Relaxed structures: Zn0.375Cd0.625Se/Zn0.1875Cd0.6875Mg0.125S0.8125Se0.1875 on InP(001)

Each layer is strained to the substrate's lattice, and an alloy is one quasirandom cell.

Bulk Zn0.1875Cd0.6875Mg0.125S0.8125Se0.1875, strained in its (001) plane (11 Cd, 2 Mg, 13 S, 3 Se and 3 Zn atoms), relaxed in r2SCAN+rVV10:
32
Lattice="8.3226 0 0 0 8.3226 0 0 0 11.2707" pbc="T T T"
Cd 4.184 4.147 0.643
Zn 4.15 0.03 0.728
Cd 8.314 4.131 0.662
Cd 0.024 0.033 0.759
S 6.118 0.001 1.99
S 2.216 0.104 2.092
S 6.237 4.176 2.126
Se 2.105 4.055 2.247
Zn 2.18 1.956 3.539
Cd 6.153 2.038 3.487
Cd 6.202 6.304 3.52
Cd 2.113 6.347 3.571
Se 0.095 1.974 4.848
S 4.063 1.939 4.942
S 8.305 6.316 4.954
S 4.173 6.378 5.048
Zn 4.135 0.023 6.332
Cd 4.176 4.134 6.262
Cd 8.303 4.169 6.308
Mg 0.012 8.269 6.396
S 6.156 0.011 7.572
S 2.154 0.059 7.646
S 6.219 4.168 7.768
Se 2.102 4.115 7.86
Cd 6.205 2.021 9.131
Cd 6.181 6.32 9.141
Mg 2.129 1.954 9.207
Cd 2.119 6.37 9.196
S 0.042 2.041 10.48
S 4.133 1.937 10.615
S 8.302 6.28 10.565
S 4.162 6.395 10.694

A superlattice of the two layers (32 Cd, 2 Mg, 19 S, 29 Se and 14 Zn atoms), relaxed in r2SCAN:
96
Lattice="8.3226 0 0 0 8.3226 0 0 0 34.9544" pbc="T T T"
Zn 0.022 0.015 0.826
Cd 4.16 0.053 0.845
Cd 0.027 4.146 0.782
Cd 4.137 4.089 0.811
Se 1.968 0.105 2.31
Se 6.372 0.123 2.279
Se 2.074 4.042 2.432
Se 6.251 4.026 2.378
Zn 2.04 2.037 3.829
Zn 6.288 2.043 3.817
Cd 2.044 6.274 3.811
Cd 6.288 6.268 3.762
Se 4.168 1.949 5.122
Se 8.321 2.071 5.252
Se 4.18 6.332 5.315
Se 8.312 6.225 5.429
Zn 4.17 0.029 6.663
Zn 8.322 0.027 6.665
Cd 4.166 4.085 6.688
Zn 8.32 4.108 6.685
Se 2.081 0.013 7.996
Se 6.248 0.014 8.005
Se 1.959 4.154 8.136
Se 6.366 4.153 8.144
Cd 2.023 2.033 9.677
Cd 6.302 2.033 9.682
Cd 2.025 6.296 9.683
Cd 6.3 6.296 9.687
Se 4.161 2.083 11.18
Se 4.162 6.243 11.226
Se 0.001 1.969 11.354
Se 0.002 6.366 11.4
Zn 0.001 0.035 12.846
Cd 4.161 0.027 12.804
Cd 4.167 4.137 12.802
Cd 8.317 4.144 12.845
Se 1.984 0.111 14.291
Se 6.339 0.106 14.291
Se 2.104 4.064 14.423
Se 6.219 4.078 14.442
Zn 2.092 2.048 15.81
Zn 6.231 2.043 15.807
Cd 2.078 6.29 15.818
Cd 6.238 6.307 15.852
Se 8.32 2.078 17.129
Se 4.163 1.951 17.184
Se 0.012 6.243 17.419
Se 4.141 6.386 17.434
Cd 4.192 4.102 18.734
Zn 4.138 0.081 18.817
Cd 0.031 0.1 18.871
Cd 8.305 4.063 18.866
S 6.105 0.033 20.09
S 2.224 0.139 20.205
S 6.206 4.16 20.282
Se 2.135 4.032 20.383
Cd 6.143 2.029 21.644
Cd 6.192 6.323 21.625
Zn 2.19 1.954 21.691
Cd 2.115 6.354 21.666
Se 0.095 1.97 22.987
S 4.06 1.937 23.099
S 8.304 6.327 23.06
S 4.165 6.385 23.163
Cd 4.17 4.145 24.392
Cd 8.301 4.179 24.424
Zn 4.131 0.016 24.468
Mg 0.009 8.266 24.523
S 6.155 0.007 25.698
S 2.147 0.054 25.775
S 6.218 4.166 25.891
Se 2.095 4.108 25.99
Mg 2.125 1.945 27.33
Cd 6.191 2.017 27.256
Cd 6.172 6.316 27.263
Cd 2.122 6.366 27.321
S 0.038 2.023 28.595
S 8.297 6.293 28.672
S 4.122 1.936 28.754
S 4.16 6.393 28.825
Cd 8.309 4.135 30.006
Zn 4.152 0.024 30.138
Cd 4.175 4.15 30.06
Cd 0.017 0.027 30.161
S 6.12 8.308 31.416
S 2.21 0.086 31.501
S 6.262 4.193 31.503
Se 2.06 4.077 31.625
Zn 2.164 1.973 32.893
Cd 6.188 2.061 32.862
Cd 2.08 6.342 33.007
Cd 6.253 6.285 32.955
S 4.059 2.063 34.242
Se 0.111 1.939 34.266
S 4.182 6.239 34.427
S 8.314 6.381 34.478
